Relaxed structures: R-3m Sb(0001) on Pnma Cd2GeAs4(100)

6 cells of Sb(0001) on 1 of Cd2GeAs4(100), with [10-10] along [010]; the film is strained by −1.1% and −2.0% in the plane and +2.0% along its normal. The learned potential PET-MAD placed the film on the substrate, for up to three pairs of terminations. DFT then relaxed up to 6 Å on each side of the interface, with the rest of the substrate held and the rest of the film rigid, and the same atoms of each slab alone.

The interface (As56Cd28Ge14Sb48), relaxed in r2SCAN+rVV10:
146
Lattice="7.4164 0 0 0 12.7301 0 0 0 53.76" pbc="T T F"
As 1.854 12.379 7.382
Ge 5.564 5.443 7.555
As 1.857 5.374 7.668
As 3.788 8.623 7.991
As 7.34 8.62 7.988
Cd 0.331 1.641 8.283
Cd 3.379 1.635 8.288
As 3.714 4.215 8.748
As 7.415 4.215 8.748
Ge 1.857 7.505 8.955
Cd 0.101 11.1 9.023
Cd 3.604 11.102 9.025
As 5.566 0.368 9.161
As 5.563 7.472 9.176
As 1.854 0.993 11.241
Cd 0.178 4.727 11.329
Cd 3.529 4.726 11.33
As 1.855 6.883 11.343
Ge 5.564 1.029 11.464
As 3.794 10.509 11.694
As 7.333 10.507 11.695
As 0.098 2.228 12.356
As 3.61 2.228 12.356
Ge 1.854 11.678 12.607
As 5.562 5.852 12.706
Cd 3.898 8.021 12.697
Cd 7.226 8.021 12.697
As 5.562 11.749 12.859
As 1.854 5.384 14.818
Cd 0.19 1.656 14.98
Cd 3.518 1.656 14.98
As 1.854 12.217 14.971
Ge 5.562 5.313 15.07
As 3.806 8.593 15.321
As 7.318 8.593 15.321
As 0.098 4.137 15.971
As 3.61 4.137 15.971
Ge 1.854 7.417 16.222
As 5.562 0.513 16.321
Cd 3.898 11.075 16.312
Cd 7.226 11.075 16.312
As 5.562 7.346 16.474
As 1.854 0.981 18.433
Cd 0.19 4.71 18.595
Cd 3.518 4.71 18.595
As 1.854 6.878 18.586
Ge 5.562 1.052 18.685
As 3.806 10.502 18.936
As 7.318 10.502 18.936
As 0.098 2.228 19.586
As 3.61 2.228 19.586
Ge 1.854 11.678 19.837
As 5.562 5.852 19.936
Cd 3.898 8.021 19.927
Cd 7.226 8.021 19.927
As 5.562 11.749 20.09
As 1.854 5.384 22.048
Cd 0.19 1.656 22.21
Cd 3.518 1.656 22.21
As 1.854 12.217 22.201
Ge 5.562 5.313 22.3
As 3.806 8.593 22.551
As 7.318 8.593 22.551
As 0.098 4.137 23.201
As 3.61 4.137 23.201
Ge 1.854 7.417 23.452
Cd 3.898 11.075 23.543
Cd 7.226 11.075 23.543
As 5.562 0.513 23.552
As 5.562 7.346 23.705
As 1.854 0.981 25.663
Cd 0.19 4.71 25.825
Cd 3.518 4.71 25.825
As 1.854 6.878 25.816
Ge 5.562 1.052 25.916
As 3.806 10.502 26.166
As 7.318 10.502 26.166
As 0.096 2.221 26.816
As 3.61 2.224 26.821
Cd 3.92 8.015 27.108
Cd 7.199 8.013 27.099
Ge 1.853 11.686 27.058
As 5.563 5.824 27.156
As 5.562 11.743 27.32
As 1.863 5.051 29.297
Cd 0.075 1.62 29.437
As 1.843 12.292 29.393
Cd 3.593 1.638 29.452
Ge 5.576 5.144 29.487
As 7.378 8.524 29.746
As 3.787 8.466 29.768
As 0.051 4.012 30.575
As 3.67 4.043 30.6
Ge 1.846 7.188 30.567
Cd 3.763 10.915 30.708
As 5.613 7.235 30.833
As 5.548 0.158 30.875
Cd 7.393 10.931 30.868
Sb 1.881 2.844 33.243
Sb 5.579 4.97 33.282
Sb 1.864 11.252 33.261
Sb 1.904 7.029 33.374
Sb 5.599 9.258 33.358
Sb 5.576 0.744 33.466
Sb 0.738 0.692 34.823
Sb 4.255 2.96 34.893
Sb 0.603 4.875 34.856
Sb 4.431 7.075 34.904
Sb 0.641 9.198 34.888
Sb 4.397 11.308 34.989
Sb 6.8 11.306 37.137
Sb 3.108 0.702 37.188
Sb 6.824 2.822 37.188
Sb 3.115 4.948 37.172
Sb 6.812 7.072 37.177
Sb 3.107 9.197 37.198
Sb 5.585 0.707 38.729
Sb 1.877 2.829 38.729
Sb 5.585 4.95 38.729
Sb 1.877 7.072 38.729
Sb 5.585 9.194 38.729
Sb 1.877 11.315 38.729
Sb 0.641 0.707 41.036
Sb 4.349 2.829 41.036
Sb 0.641 4.95 41.036
Sb 4.349 7.072 41.036
Sb 0.641 9.194 41.036
Sb 4.349 11.315 41.036
Sb 3.113 0.711 42.559
Sb 6.822 2.832 42.559
Sb 3.113 4.954 42.559
Sb 6.822 7.076 42.559
Sb 3.113 9.197 42.559
Sb 6.822 11.319 42.559
Sb 5.573 0.709 44.921
Sb 1.865 2.83 44.921
Sb 5.573 4.952 44.921
Sb 1.865 7.074 44.921
Sb 5.573 9.195 44.921
Sb 1.865 11.317 44.921
Sb 0.625 0.709 46.453
Sb 4.333 2.831 46.453
Sb 0.625 4.952 46.453
Sb 4.333 7.074 46.453
Sb 0.625 9.196 46.453
Sb 4.333 11.318 46.453

The strained slab of R-3m Sb(0001) alone (Sb48), relaxed in r2SCAN+rVV10:
48
Lattice="7.4164 0 0 0 12.7301 0 0 0 26.88" pbc="T T F"
Sb 5.574 0.701 6.867
Sb 1.866 2.822 6.867
Sb 5.574 4.944 6.867
Sb 1.866 7.066 6.867
Sb 5.574 9.188 6.867
Sb 1.866 11.309 6.867
Sb 0.634 0.701 8.408
Sb 4.342 2.822 8.408
Sb 0.634 4.944 8.408
Sb 4.342 7.066 8.408
Sb 0.634 9.188 8.408
Sb 4.342 11.309 8.408
Sb 3.089 0.699 10.752
Sb 6.797 2.821 10.752
Sb 3.089 4.942 10.752
Sb 6.797 7.064 10.752
Sb 3.089 9.186 10.752
Sb 6.797 11.307 10.752
Sb 5.565 0.699 12.286
Sb 1.857 2.821 12.286
Sb 5.565 4.942 12.286
Sb 1.857 7.064 12.286
Sb 5.565 9.186 12.286
Sb 1.857 11.307 12.286
Sb 0.62 0.699 14.593
Sb 4.329 2.821 14.593
Sb 0.62 4.942 14.593
Sb 4.329 7.064 14.593
Sb 0.62 9.186 14.593
Sb 4.329 11.307 14.593
Sb 3.093 0.703 16.116
Sb 6.801 2.825 16.116
Sb 3.093 4.946 16.116
Sb 6.801 7.068 16.116
Sb 3.093 9.19 16.116
Sb 6.801 11.311 16.116
Sb 5.553 0.701 18.478
Sb 1.845 2.822 18.478
Sb 5.553 4.944 18.478
Sb 1.845 7.066 18.478
Sb 5.553 9.188 18.478
Sb 1.845 11.309 18.478
Sb 0.604 0.701 20.01
Sb 4.312 2.823 20.01
Sb 0.604 4.945 20.01
Sb 4.312 7.066 20.01
Sb 0.604 9.188 20.01
Sb 4.312 11.31 20.01
